Relaxed structures from a DFT study of interstitial H near the interface of Si3N4 on Si(001)

They can include metastable forms and reference structures, such as a clean host or a free molecule. Learned potentials proposed many of the starting structures, and made any amorphous part.

A periodic cell (H19N72Si163, charge -1), relaxed in r2SCAN:
254
Lattice="11.5491 0 0 0 11.5491 0 0.5542 0.4135 28.1478" pbc="T T T"
N 6.846 3.528 0.017
Si 6.55 8.949 0.011
N 11.39 5.026 0.082
N 6.54 10.637 0.1
H 0.076 5.997 0.248
N 4.022 3.943 0.447
N 4.143 0.229 0.543
Si 9.701 0.454 0.784
Si 9.719 8.467 0.937
Si 9.912 4.544 0.963
Si 2.465 3.459 1.125
Si 5.624 3.795 1.199
Si 2.537 11.52 1.209
Si 2.816 7.706 1.327
Si 5.629 11.41 1.386
Si 5.215 7.822 1.531
Si 9.961 2.352 2.215
Si 2.122 5.644 2.35
Si 9.767 6.372 2.366
Si 5.883 5.793 2.505
Si 9.636 10.186 2.472
Si 5.983 1.905 2.564
Si 2.165 9.629 2.56
Si 2.263 1.796 2.69
Si 5.715 9.669 2.911
Si 8.029 2.131 3.724
Si 0.178 6.022 3.705
Si 0.199 2.116 3.788
Si 7.876 6.016 3.773
Si 0.102 9.852 3.764
Si 3.97 5.738 3.894
Si 7.827 9.816 3.943
Si 4.142 1.9 4.051
Si 3.844 9.704 4.211
Si 7.933 4.04 5.13
Si 0.185 4.069 5.123
Si 0.172 7.891 5.145
Si 0.171 0.187 5.199
Si 7.899 0.231 5.23
Si 7.856 7.852 5.243
Si 4.056 3.889 5.313
Si 3.956 7.668 5.319
Si 4.011 0.086 5.492
Si 9.834 4.005 6.54
Si 9.817 0.133 6.612
Si 2.071 3.981 6.578
Si 6.029 3.975 6.587
Si 2.03 7.8 6.619
Si 5.939 7.789 6.611
Si 9.816 7.815 6.56
Si 6.018 0.134 6.694
Si 2.022 0.153 6.697
Si 2.053 2.096 8.006
Si 5.992 2.08 8.013
Si 9.825 2.091 7.95
Si 2.069 5.884 7.971
Si 5.983 5.881 7.982
Si 9.827 5.902 7.952
Si 2.081 9.715 7.986
Si 5.984 9.701 7.992
Si 9.821 9.717 7.968
Si 4.018 2.082 9.329
Si 4.02 5.897 9.308
Si 7.909 5.887 9.34
Si 4.031 9.707 9.325
Si 7.926 2.063 9.364
Si 11.709 2.08 9.384
Si 11.73 5.876 9.356
Si 0.187 9.682 9.371
Si 7.901 9.671 9.36
Si 4.03 11.652 10.633
Si 4.012 4.008 10.706
Si 7.904 3.997 10.741
Si 4.03 7.782 10.73
Si 7.924 11.632 10.665
Si 11.749 11.645 10.667
Si 11.744 4.002 10.764
Si 7.898 7.757 10.775
Si 11.754 7.755 10.775
Si 2.13 11.647 12.02
Si 9.85 11.551 12.031
Si 5.962 11.67 11.965
Si 2.133 4.011 12.137
Si 5.932 4.025 12.065
Si 9.829 3.981 12.113
Si 9.832 7.71 12.146
Si 5.937 7.76 12.13
Si 2.14 7.756 12.168
Si 9.86 1.961 13.289
Si 5.919 2.052 13.308
Si 5.981 9.775 13.35
Si 2.175 2.019 13.378
Si 2.102 9.749 13.43
Si 9.891 9.639 13.467
Si 9.828 5.83 13.608
Si 5.895 5.853 13.595
Si 2.161 5.862 13.658
Si 7.892 1.96 14.518
Si 11.771 1.869 14.635
Si 7.902 9.67 14.704
Si 4.064 9.887 14.699
Si 4.077 2.119 14.784
Si 7.84 5.782 14.932
Si 11.801 9.581 14.913
Si 11.767 5.773 15.026
Si 4.054 5.864 15.183
Si 7.898 11.673 15.918
Si 7.933 3.68 16.064
Si 11.78 3.651 16.108
Si 11.712 11.592 16.115
Si 4.07 11.777 16.137
Si 7.801 7.803 16.156
Si 4.127 8.125 16.181
Si 11.755 7.688 16.462
Si 4.062 3.732 16.551
H 9.698 9.714 17.066
Si 9.714 0.643 17.286
Si 9.845 3.106 17.305
Si 9.682 8.249 17.398
Si 6.088 11.693 17.386
Si 6.034 8.503 17.515
Si 2.104 11.716 17.463
Si 6.229 3.213 17.622
Si 1.918 3.203 17.707
N 1.291 7.676 17.85
Si 2.795 8.574 18.043
N 6.154 10.133 18.181
N 6.314 1.555 18.44
N 2.321 10.273 18.423
N 1.699 1.584 18.487
N 9.831 3.969 18.853
N 1.554 4.408 18.859
N 6.718 4.351 18.897
N 5.917 7.469 18.91
H 6.854 10.113 18.933
H 11.358 5.951 18.955
H 6.623 6.741 18.958
N 4.152 5.282 19.362
N 11.135 9.982 19.434
Si 9.917 11.209 19.427
Si 4.343 7.047 19.469
Si 0.868 7.329 19.483
Si 8.286 4.073 19.637
Si 11.42 4.511 19.655
Si 9.859 8.738 19.689
Si 1.241 10.218 19.816
H 11.031 7.568 19.941
Si 0.774 1.458 20.033
Si 5.445 4.404 20.136
Si 2.603 4.954 20.095
N 10.658 0.971 20.177
Si 6.427 1.739 20.191
N 8.775 10.135 20.182
H 10.046 1.772 20.271
N 1.638 8.718 20.379
N 1.793 6.379 20.529
N 7.843 2.636 20.595
N 0.498 3.043 20.576
N 5.131 2.801 20.654
H 3.966 10.328 20.843
N 1.527 11.6 20.852
N 9.166 7.802 21.032
H 6.12 8.752 20.99
N 8.406 5.064 21.056
N 4.165 7.252 21.23
N 10.964 5.161 21.291
Si 2.537 7.73 21.38
N 5.971 0.632 21.476
N 5.808 5.182 21.649
H 6.543 5.877 21.621
Si 8.299 9.259 21.612
N 3.107 4.481 21.732
Si 9.572 6.189 21.682
N 6.576 9.295 21.722
N 3.959 10.478 21.854
Si 8.31 3.612 21.963
Si 11.242 3.558 21.962
Si 4.883 1.881 22.108
Si 4.296 5.766 22.191
Si 2.636 11.563 22.206
N 3.172 1.665 22.302
Si 5.665 10.645 22.258
N 9.796 2.814 22.351
H 11.531 8.845 22.5
Si 2.493 3.202 22.746
H 11.003 11.609 22.779
N 11.253 8.005 22.995
N 2.34 8.128 22.982
N 0.816 3.098 23.153
N 8.915 9.562 23.254
N 9.272 6.432 23.43
N 7.989 3.822 23.682
N 8.217 0.972 23.844
N 5.431 2.08 23.785
Si 9.778 8.102 23.814
N 2.097 10.898 23.776
N 10.877 11.533 23.789
Si 9.117 2.438 23.861
N 4.208 5.992 23.904
Si 1.074 7.469 23.85
N 1.349 5.833 24.043
N 6.023 10.876 23.975
H 4.422 7.949 24.163
Si 2.647 9.279 24.2
Si 9.211 11.102 24.166
N 3.067 3.579 24.314
Si 6.578 0.927 24.417
H 0.577 5.31 24.441
Si 8.38 5.329 24.465
N 4.277 8.854 24.604
Si 2.809 5.246 24.714
Si 0.789 11.57 24.743
Si 11.995 2.787 24.776
N 7.031 6.303 24.883
N 10.289 2.53 25.032
Si 4.438 2.829 25.024
Si 5.476 5.664 25.004
N 1.393 8.474 25.239
Si 5.523 9.799 25.23
N 1.281 1.52 25.498
N 10.094 8.416 25.535
N 5.213 4.16 25.771
N 8.803 10.858 25.849
N 11.946 4.117 25.861
N 9.101 4.877 26.003
N 11.885 10.737 26.118
N 6.565 1.029 26.17
Si 10.313 3.729 26.218
Si 11.665 9.056 26.21
N 3.908 1.753 26.277
N 6.977 8.849 26.264
Si 8.815 9.241 26.333
Si 6.762 7.084 26.431
N 2.797 5.361 26.464
N 4.731 10.592 26.486
N 5.18 6.539 26.564
Si 2.29 1.734 26.905
H 4.001 10.06 26.94
Si 7.986 0.401 27.014
Si 5.019 0.651 26.962
Si 1.404 4.591 27.13
Si 4.425 5.08 27.052
H 10.292 3.255 27.602
Si 8.57 5.078 27.664
N 7.783 6.582 27.679
Si 11.989 11.082 27.795
N 9.013 1.334 27.903
N 2.044 3.195 27.914
H 2.98 8.287 28.045
N 8.837 9.006 28.045
N 11.603 9.252 27.989
N 2.025 11.898 27.968
H 7.742 2.974 28.11
H 8.383 7.309 28.058

A periodic cell (H19N72Si163, charge -1), relaxed in r2SCAN:
254
Lattice="11.5491 0 0 0 11.5491 0 0.5542 0.4135 28.1478" pbc="T T T"
N 6.855 3.53 0.013
Si 6.562 8.947 0.016
N 11.396 5.025 0.081
N 6.559 10.635 0.108
H 0.099 5.991 0.257
N 4.031 3.936 0.45
N 4.155 0.22 0.557
Si 9.71 0.457 0.78
Si 9.715 8.469 0.95
Si 9.914 4.557 0.965
Si 2.474 3.458 1.131
Si 5.635 3.798 1.199
Si 2.547 11.516 1.221
Si 2.817 7.721 1.319
Si 5.646 11.41 1.393
Si 5.215 7.833 1.53
Si 9.963 2.365 2.206
Si 2.124 5.66 2.337
Si 9.768 6.388 2.364
Si 5.883 5.806 2.497
Si 9.63 10.201 2.47
Si 5.989 1.913 2.562
Si 2.164 9.635 2.566
Si 2.265 1.802 2.692
Si 5.716 9.676 2.916
Si 8.032 2.156 3.716
Si 0.181 6.05 3.694
Si 0.198 2.141 3.779
Si 7.872 6.044 3.763
Si 0.098 9.877 3.759
Si 3.966 5.765 3.881
Si 7.825 9.842 3.942
Si 4.144 1.924 4.045
Si 3.842 9.729 4.21
Si 0.182 4.1 5.105
Si 7.929 4.072 5.111
Si 0.167 7.919 5.137
Si 0.165 0.216 5.189
Si 7.893 0.262 5.22
Si 7.852 7.88 5.235
Si 4.048 3.92 5.295
Si 3.95 7.695 5.312
Si 4.005 0.116 5.486
Si 9.828 4.049 6.515
Si 9.809 7.85 6.55
Si 9.809 0.171 6.598
Si 2.064 4.021 6.561
Si 6.021 4.021 6.558
Si 2.022 7.838 6.609
Si 5.931 7.829 6.596
Si 2.014 0.193 6.685
Si 6.013 0.176 6.681
Si 9.814 2.141 7.919
Si 9.815 5.939 7.936
Si 2.042 2.143 7.987
Si 5.981 2.136 7.98
Si 2.056 5.922 7.957
Si 5.969 5.922 7.958
Si 5.974 9.745 7.973
Si 2.07 9.757 7.974
Si 9.808 9.759 7.95
Si 4.013 2.143 9.299
Si 7.912 2.136 9.323
Si 4.01 5.945 9.287
Si 7.889 5.937 9.313
Si 11.715 5.922 9.339
Si 7.887 9.726 9.341
Si 4.022 9.761 9.307
Si 11.691 2.139 9.354
Si 11.719 9.733 9.353
Si 4.024 0.171 10.599
Si 7.897 0.166 10.61
Si 11.722 0.161 10.631
Si 4.003 4.06 10.686
Si 7.884 4.056 10.72
Si 11.722 4.051 10.748
Si 4.018 7.833 10.703
Si 7.878 7.806 10.744
Si 11.732 7.805 10.751
Si 5.956 0.198 11.931
Si 2.112 0.186 11.962
Si 9.806 11.649 11.976
Si 2.119 4.067 12.107
Si 5.918 4.075 12.053
Si 9.802 4.062 12.096
Si 2.124 7.819 12.129
Si 5.923 7.813 12.105
Si 9.803 7.771 12.116
Si 9.812 2.045 13.263
Si 5.888 2.108 13.312
Si 2.079 9.842 13.343
Si 5.988 9.845 13.295
Si 2.148 2.084 13.358
Si 9.814 9.738 13.373
Si 2.147 5.92 13.614
Si 5.893 5.904 13.576
Si 9.816 5.905 13.605
Si 7.86 2 14.524
Si 11.727 1.997 14.597
Si 4.053 9.994 14.588
Si 7.878 9.711 14.696
Si 11.726 9.736 14.74
Si 4.034 2.161 14.791
Si 7.826 5.841 14.939
Si 11.775 5.91 15.006
Si 4.035 5.927 15.133
Si 7.868 11.704 15.919
Si 4.132 8.221 16.026
Si 11.623 11.7 16.022
Si 4.02 0.252 16.14
Si 7.889 3.722 16.071
Si 11.729 3.765 16.1
Si 7.821 7.853 16.19
Si 11.855 7.941 16.297
Si 4.017 3.783 16.558
H 9.646 9.754 17.214
Si 9.677 0.606 17.331
Si 9.808 3.093 17.277
Si 9.783 8.27 17.387
Si 6.054 11.688 17.392
Si 1.976 11.761 17.391
Si 5.949 8.536 17.491
Si 2.365 8.666 17.461
Si 6.19 3.202 17.634
Si 1.845 3.251 17.71
N 6.124 10.135 18.2
H 0.579 6.464 18.27
N 2.054 10.25 18.274
N 6.296 1.547 18.45
N 1.651 1.615 18.465
N 2.747 7.453 18.627
H 6.391 6.678 18.844
N 5.665 7.384 18.76
N 9.817 3.975 18.859
N 6.667 4.339 18.923
N 1.399 4.41 18.949
H 6.856 10.134 18.933
N 4.046 5.112 19.411
Si 4.167 6.859 19.383
Si 1.067 7.329 19.433
Si 9.822 11.095 19.512
Si 10.444 8.267 19.647
N 11.068 9.91 19.588
Si 8.239 4.065 19.654
Si 11.344 4.215 19.721
Si 1.209 10.172 19.825
Si 0.771 1.365 20.02
N 10.673 0.899 20.108
Si 6.445 1.66 20.215
Si 5.399 4.304 20.171
Si 2.518 4.862 20.192
H 10.051 1.677 20.284
N 8.517 10.495 20.343
N 1.665 8.771 20.537
N 7.827 2.635 20.608
N 5.127 2.71 20.687
N 0.489 2.916 20.657
N 1.661 6.33 20.786
N 1.578 11.565 20.819
H 3.985 10.224 20.872
N 9.316 7.816 20.962
N 8.404 5.057 21.064
H 6.117 8.607 21.075
N 4.102 7.141 21.158
N 10.966 5.084 21.254
H 0.849 5.961 21.327
N 5.976 0.56 21.502
Si 2.573 7.789 21.479
Si 8.354 9.313 21.508
H 6.495 5.83 21.597
N 5.778 5.117 21.654
Si 9.562 6.201 21.657
N 3.06 4.397 21.787
N 6.61 9.165 21.769
N 3.985 10.393 21.88
Si 11.237 3.467 22.032
Si 8.295 3.602 21.98
Si 4.889 1.795 22.137
Si 4.27 5.707 22.193
Si 2.655 11.482 22.211
Si 5.714 10.55 22.265
N 3.175 1.585 22.35
N 9.772 2.784 22.375
H 11.597 8.754 22.459
Si 2.497 3.108 22.81
H 11.027 11.557 22.78
N 11.311 7.968 23.035
N 2.412 8.066 23.092
N 0.815 3.047 23.207
N 8.959 9.54 23.225
N 9.279 6.424 23.4
N 7.982 3.816 23.695
N 5.44 2.038 23.803
Si 9.803 8.102 23.795
N 2.1 10.842 23.793
N 10.891 11.533 23.791
N 8.217 0.946 23.851
Si 9.092 2.415 23.892
N 4.212 5.945 23.9
Si 1.105 7.439 23.925
N 6.048 10.825 23.987
N 1.351 5.789 24.063
Si 9.221 11.069 24.143
H 4.446 7.931 24.205
N 3.079 3.532 24.35
Si 2.674 9.248 24.285
Si 6.583 0.879 24.423
H 0.587 5.275 24.493
Si 8.387 5.334 24.458
Si 2.819 5.202 24.726
N 4.302 8.819 24.676
Si 11.975 2.741 24.826
Si 0.795 11.538 24.752
N 7.035 6.299 24.876
Si 4.462 2.795 25.047
Si 5.488 5.64 25.001
N 10.268 2.515 25.06
N 1.415 8.435 25.314
Si 5.557 9.772 25.262
N 1.287 1.486 25.52
N 10.105 8.392 25.536
N 5.229 4.139 25.777
N 8.814 10.838 25.839
N 11.942 4.086 25.887
N 9.11 4.894 25.997
N 11.889 10.713 26.129
N 6.574 1.006 26.174
Si 10.3 3.73 26.232
Si 11.663 9.034 26.241
N 3.921 1.73 26.297
N 6.983 8.838 26.27
Si 8.826 9.224 26.328
Si 6.762 7.075 26.429
N 2.805 5.337 26.469
N 4.75 10.574 26.507
N 5.185 6.519 26.557
Si 2.303 1.715 26.922
Si 5.034 0.631 26.98
H 4.03 10.035 26.968
Si 8.003 11.934 27.008
Si 1.41 4.573 27.144
Si 4.435 5.063 27.054
H 10.257 3.268 27.618
Si 8.577 5.086 27.664
N 7.779 6.583 27.681
Si 11.997 11.073 27.805
N 9.029 1.329 27.887
N 2.053 3.18 27.924
H 2.985 8.315 28.038
N 8.845 8.997 28.044
N 11.606 9.246 28.013
N 2.036 11.882 27.981
H 7.749 2.976 28.103
H 8.382 7.313 28.052

A periodic cell (H19N72Si163, charge +1), relaxed in HSE06:
254
Lattice="11.5491 0 0 0 11.5491 0 0.5542 0.4135 28.1478" pbc="T T T"
N 6.864 3.531 0.033
Si 6.555 8.944 0.042
N 11.408 5.006 0.111
N 6.542 10.632 0.118
H 0.097 5.976 0.272
N 4.043 3.938 0.475
N 4.152 0.22 0.574
Si 9.705 0.452 0.806
Si 9.922 4.546 0.985
Si 9.712 8.471 0.969
Si 2.488 3.459 1.152
Si 5.646 3.798 1.22
Si 2.545 11.518 1.239
Si 2.818 7.721 1.346
Si 5.638 11.409 1.413
Si 5.21 7.828 1.558
Si 9.961 2.362 2.221
Si 2.127 5.657 2.348
Si 9.77 6.386 2.372
Si 5.888 5.804 2.514
Si 9.629 10.203 2.486
Si 5.99 1.912 2.578
Si 2.167 9.638 2.583
Si 2.267 1.801 2.709
Si 5.715 9.675 2.933
Si 8.033 2.156 3.726
Si 0.184 6.05 3.699
Si 0.198 2.145 3.788
Si 7.876 6.048 3.773
Si 0.1 9.881 3.768
Si 3.967 5.768 3.888
Si 7.824 9.847 3.955
Si 4.146 1.927 4.058
Si 3.84 9.735 4.225
Si 0.179 4.106 5.109
Si 7.928 4.075 5.116
Si 0.167 7.922 5.138
Si 0.163 0.221 5.193
Si 7.892 0.268 5.227
Si 7.852 7.884 5.24
Si 4.045 3.924 5.302
Si 3.949 7.696 5.315
Si 4.005 0.121 5.498
Si 9.826 4.054 6.515
Si 9.809 7.855 6.548
Si 9.808 0.176 6.599
Si 2.06 4.028 6.56
Si 6.019 4.028 6.559
Si 2.02 7.844 6.608
Si 5.929 7.835 6.595
Si 2.009 0.201 6.687
Si 6.013 0.184 6.685
Si 9.81 2.146 7.913
Si 9.81 5.945 7.931
Si 9.805 9.763 7.944
Si 5.976 2.145 7.978
Si 2.035 2.152 7.983
Si 2.051 5.93 7.954
Si 5.967 5.929 7.955
Si 2.064 9.764 7.969
Si 5.971 9.752 7.969
Si 7.909 2.146 9.313
Si 11.683 2.147 9.346
Si 4.006 2.151 9.289
Si 7.886 5.946 9.306
Si 11.708 5.93 9.331
Si 4.006 5.955 9.277
Si 7.884 9.734 9.332
Si 11.713 9.74 9.344
Si 4.017 9.771 9.297
Si 4.015 0.181 10.586
Si 7.892 0.177 10.594
Si 11.71 0.169 10.618
Si 3.997 4.069 10.671
Si 7.881 4.064 10.707
Si 11.711 4.059 10.734
Si 4.013 7.844 10.69
Si 7.872 7.816 10.732
Si 11.722 7.815 10.739
Si 2.1 0.193 11.944
Si 5.95 0.211 11.909
Si 5.914 4.083 12.03
Si 9.796 11.666 11.962
Si 2.108 4.077 12.083
Si 9.796 4.072 12.086
Si 2.115 7.83 12.108
Si 5.918 7.828 12.088
Si 9.794 7.783 12.103
Si 2.13 2.095 13.329
Si 5.894 2.119 13.289
Si 9.806 2.057 13.256
Si 2.071 9.849 13.324
Si 5.979 9.864 13.272
Si 9.793 9.755 13.352
Si 5.889 5.912 13.542
Si 2.131 5.93 13.582
Si 9.799 5.918 13.588
Si 7.856 2.018 14.519
Si 11.724 2.017 14.585
Si 4.047 10.003 14.564
Si 4.024 2.132 14.741
Si 7.861 9.736 14.677
Si 11.707 9.777 14.708
Si 7.809 5.849 14.917
Si 11.761 5.93 14.978
Si 4.025 5.922 15.075
Si 7.853 11.723 15.916
Si 4.117 8.205 15.973
Si 11.642 11.723 16.015
Si 4.014 0.258 16.123
Si 7.869 3.74 16.066
Si 11.705 3.792 16.079
Si 7.775 7.866 16.15
Si 11.836 7.98 16.243
Si 3.998 3.763 16.468
H 9.619 9.812 17.125
Si 9.686 0.674 17.277
Si 9.794 3.139 17.272
Si 9.744 8.322 17.307
Si 2.35 8.686 17.389
Si 6.034 11.704 17.376
Si 1.991 11.784 17.39
Si 5.909 8.541 17.454
Si 6.182 3.194 17.632
Si 1.785 3.292 17.711
N 6.093 10.14 18.165
N 2.116 10.247 18.255
N 6.274 1.55 18.457
N 1.634 1.643 18.473
H 3.92 4.823 18.458
N 2.774 7.438 18.558
N 5.639 7.423 18.77
N 9.805 3.986 18.862
N 6.64 4.328 18.939
N 1.344 4.53 18.929
H 11.587 7.194 18.871
H 6.841 10.105 18.865
H 6.424 6.824 18.993
N 4.009 5.123 19.435
N 11.143 9.895 19.434
Si 9.945 11.163 19.396
Si 4.171 6.936 19.454
Si 1.345 7.347 19.535
Si 9.831 8.725 19.615
Si 8.231 4.063 19.662
Si 11.318 4.241 19.746
Si 1.253 10.16 19.786
Si 0.804 1.372 20.044
N 8.771 10.087 20.127
N 10.694 0.884 20.208
Si 6.419 1.683 20.216
Si 5.432 4.278 20.224
Si 2.379 4.888 20.321
H 10.074 1.656 20.419
N 1.635 8.738 20.544
N 7.82 2.63 20.61
N 5.107 2.706 20.71
N 0.538 2.942 20.653
N 1.708 6.346 20.828
N 1.611 11.542 20.801
H 4.022 10.3 20.87
N 9.305 7.768 20.983
H 6.179 8.752 20.963
N 8.392 5.051 21.074
N 4.117 7.153 21.197
N 10.944 5.058 21.255
N 5.996 0.568 21.505
N 5.764 5.147 21.645
H 6.529 5.806 21.612
Si 2.542 7.733 21.55
Si 8.373 9.23 21.606
Si 9.595 6.159 21.682
N 6.644 9.239 21.724
N 3.103 4.384 21.805
N 4.003 10.407 21.884
Si 11.258 3.487 22.041
Si 8.325 3.588 21.986
Si 4.895 1.786 22.172
Si 4.273 5.71 22.239
Si 2.661 11.475 22.236
Si 5.715 10.577 22.301
N 3.179 1.58 22.359
N 9.798 2.761 22.362
H 11.6 8.764 22.524
Si 2.515 3.104 22.843
H 11.024 11.575 22.809
N 11.312 7.954 23.058
N 2.409 8.081 23.132
N 0.833 3.057 23.213
N 8.981 9.541 23.232
N 9.282 6.42 23.411
N 8.014 3.808 23.689
N 5.449 2.027 23.82
Si 9.82 8.083 23.835
N 2.096 10.843 23.802
N 10.894 11.531 23.817
N 8.231 0.944 23.861
Si 9.12 2.408 23.895
N 4.223 5.944 23.928
Si 1.106 7.429 23.96
N 6.067 10.816 24.005
N 1.372 5.787 24.108
Si 9.235 11.079 24.189
H 4.428 7.926 24.256
Si 2.667 9.258 24.331
N 3.095 3.526 24.372
Si 6.599 0.875 24.454
Si 8.397 5.322 24.48
H 0.617 5.271 24.55
N 4.301 8.834 24.691
Si 11.999 2.751 24.841
Si 2.834 5.195 24.768
Si 0.8 11.547 24.778
N 7.045 6.287 24.891
Si 5.498 5.634 25.035
N 10.293 2.528 25.056
Si 4.473 2.784 25.079
N 1.403 8.446 25.335
Si 5.567 9.766 25.295
N 1.305 1.49 25.528
N 10.096 8.403 25.553
N 5.233 4.134 25.795
N 11.957 4.086 25.906
N 8.802 10.832 25.856
N 9.119 4.883 26.008
N 11.888 10.724 26.148
N 6.578 1.004 26.19
N 3.929 1.718 26.314
Si 10.314 3.725 26.251
N 6.982 8.833 26.28
Si 11.656 9.05 26.266
Si 6.774 7.069 26.449
Si 8.816 9.223 26.359
N 2.819 5.332 26.5
N 4.754 10.573 26.523
N 5.198 6.51 26.571
Si 2.313 1.711 26.946
Si 5.042 0.623 27.007
H 4.049 10.028 26.999
Si 8 11.931 27.039
Si 4.445 5.055 27.083
Si 1.423 4.564 27.174
H 10.254 3.235 27.628
Si 8.587 5.079 27.682
N 7.798 6.581 27.69
Si 11.992 11.081 27.83
N 9.033 1.318 27.904
N 2.073 3.174 27.941
N 11.593 9.258 28.025
N 2.033 11.882 27.998
H 7.756 2.978 28.127
H 8.387 7.312 28.074
H 2.994 8.32 28.064
N 8.836 8.998 28.064
